Relaxed crystal structures

InS (I4/mcm), relaxed in r2SCAN+rVV10:
{"group": "I4/mcm", "cell": {"a": 7.776, "c": 6.58}, "sites": [["In", "4a", 0, 0, 0.25], ["In", "4b", 0, 0.5, 0.25], ["S", "8h", 0.1702, 0.6702, 0]]}

InS (C2/c), no spin, relaxed in r2SCAN+rVV10:
{"group": "C2/c", "cell": {"a": 11.063, "b": 10.838, "c": 14.836, "beta": 108.4}, "sites": [["In", "8f", 0.4096, 0.2691, 0.1213], ["In", "8f", 0.3246, 0.0238, 0.3768], ["In", "8f", 0.0783, 0.1455, 0.1477], ["In", "8f", 0.1694, 0.3914, 0.3621], ["S", "4e", 0, 0.0068, 0.25], ["S", "4e", 0, 0.5225, 0.25], ["S", "8f", 0.1849, 0.0484, 0.0434], ["S", "8f", 0.2607, 0.2565, 0.2661], ["S", "8f", 0.0671, 0.2871, 0.4651]]}

InS (Cm), no spin, relaxed in r2SCAN+rVV10:
{"group": "Cm", "cell": {"a": 16.696, "b": 3.937, "c": 13.227, "beta": 97.37}, "sites": [["In", "2a", 0.1982, 0, 0.0323], ["In", "2a", -0.0512, 0, 0.0044], ["In", "2a", 0.577, 0, 0.2629], ["In", "2a", 0.4084, 0, 0.2472], ["In", "2a", 0.0873, 0, 0.5129], ["In", "2a", -0.0816, 0, 0.4962], ["In", "2a", 0.5936, 0, 0.7696], ["In", "2a", 0.4242, 0, 0.7503], ["S", "2a", 0.6243, 0, 0.0854], ["S", "2a", 0.346, 0, 0.0645], ["S", "2a", 0.1526, 0, 0.3484], ["S", "2a", -0.1602, 0, 0.3188], ["S", "2a", 0.6582, 0, 0.6033], ["S", "2a", 0.3516, 0, 0.5699], ["S", "2a", 0.1779, 0, 0.8426], ["S", "2a", -0.1411, 0, 0.8218]]}

InS (Cm), relaxed in r2SCAN+rVV10:
{"group": "Cm", "cell": {"a": 16.431, "b": 3.906, "c": 26.199, "beta": 92.51}, "sites": [["In", "2a", 0.196, 0, -0.0159], ["In", "2a", -0.0557, 0, -0.0372], ["In", "2a", 0.5451, 0, -0.1276], ["In", "2a", 0.3761, 0, -0.1468], ["In", "2a", 0.0692, 0, -0.2519], ["In", "2a", -0.1007, 0, -0.268], ["In", "2a", 0.5867, 0, -0.3801], ["In", "2a", 0.4174, 0, -0.3947], ["In", "2a", 0.1051, 0, -0.5068], ["In", "2a", -0.0646, 0, -0.5205], ["In", "2a", 0.6228, 0, -0.6337], ["In", "2a", 0.4531, 0, -0.6467], ["In", "2a", 0.1392, 0, -0.7605], ["In", "2a", -0.0305, 0, -0.7726], ["In", "2a", 0.6509, 0, -0.8877], ["In", "2a", 0.4821, 0, -0.8999], ["S", "2a", 0.6045, 0, -0.0334], ["S", "2a", 0.3282, 0, -0.0559], ["S", "2a", 0.1274, 0, -0.1605], ["S", "2a", -0.1909, 0, -0.1918], ["S", "2a", 0.6442, 0, -0.2889], ["S", "2a", 0.3351, 0, -0.3156], ["S", "2a", 0.1634, 0, -0.4157], ["S", "2a", -0.1477, 0, -0.4417], ["S", "2a", 0.6814, 0, -0.5427], ["S", "2a", 0.3705, 0, -0.5676], ["S", "2a", 0.1991, 0, -0.6698], ["S", "2a", -0.1125, 0, -0.6933], ["S", "2a", 0.7143, 0, -0.7978], ["S", "2a", 0.4038, 0, -0.8187], ["S", "2a", 0.2304, 0, -0.9225], ["S", "2a", -0.0881, 0, -0.9416]]}

In9S8 (R3m), relaxed in r2SCAN+rVV10:
{"group": "R3m", "cell": {"a": 7.752, "c": 28.735}, "sites": [["In", "3a", 0, 0, -0.002], ["In", "3a", 0, 0, 0.1214], ["In", "3a", 0, 0, 0.2177], ["In", "9b", 0.4991, 0.5009, 0.1183], ["In", "9b", 0.4955, 0.5045, 0.2156], ["S", "9b", 0.8347, 0.1653, 0.0772], ["S", "9b", 0.831, 0.169, 0.2575], ["S", "3a", 0, 0, 0.41], ["S", "3a", 0, 0, 0.5939]]}

InS (Cm), relaxed in PBEsol:
{"group": "Cm", "cell": {"a": 16.573, "b": 3.885, "c": 26.122, "beta": 91.86}, "sites": [["In", "2a", 0.196, 0, -0.0159], ["In", "2a", -0.0531, 0, -0.0335], ["In", "2a", 0.5466, 0, -0.1263], ["In", "2a", 0.3794, 0, -0.1434], ["In", "2a", 0.0715, 0, -0.2503], ["In", "2a", -0.096, 0, -0.2652], ["In", "2a", 0.5909, 0, -0.3782], ["In", "2a", 0.424, 0, -0.3919], ["In", "2a", 0.1099, 0, -0.505], ["In", "2a", -0.0574, 0, -0.5176], ["In", "2a", 0.6272, 0, -0.6321], ["In", "2a", 0.4598, 0, -0.6436], ["In", "2a", 0.1421, 0, -0.7592], ["In", "2a", -0.0252, 0, -0.7695], ["In", "2a", 0.652, 0, -0.8869], ["In", "2a", 0.485, 0, -0.8969], ["S", "2a", 0.6036, 0, -0.0323], ["S", "2a", 0.3315, 0, -0.0524], ["S", "2a", 0.1289, 0, -0.1593], ["S", "2a", -0.1866, 0, -0.1889], ["S", "2a", 0.6473, 0, -0.2871], ["S", "2a", 0.3406, 0, -0.3129], ["S", "2a", 0.1678, 0, -0.4141], ["S", "2a", -0.1408, 0, -0.4386], ["S", "2a", 0.6861, 0, -0.5415], ["S", "2a", 0.3775, 0, -0.5641], ["S", "2a", 0.203, 0, -0.6691], ["S", "2a", -0.1063, 0, -0.6895], ["S", "2a", 0.7163, 0, -0.7976], ["S", "2a", 0.4084, 0, -0.8148], ["S", "2a", 0.2312, 0, -0.9225], ["S", "2a", -0.0864, 0, -0.9375]]}
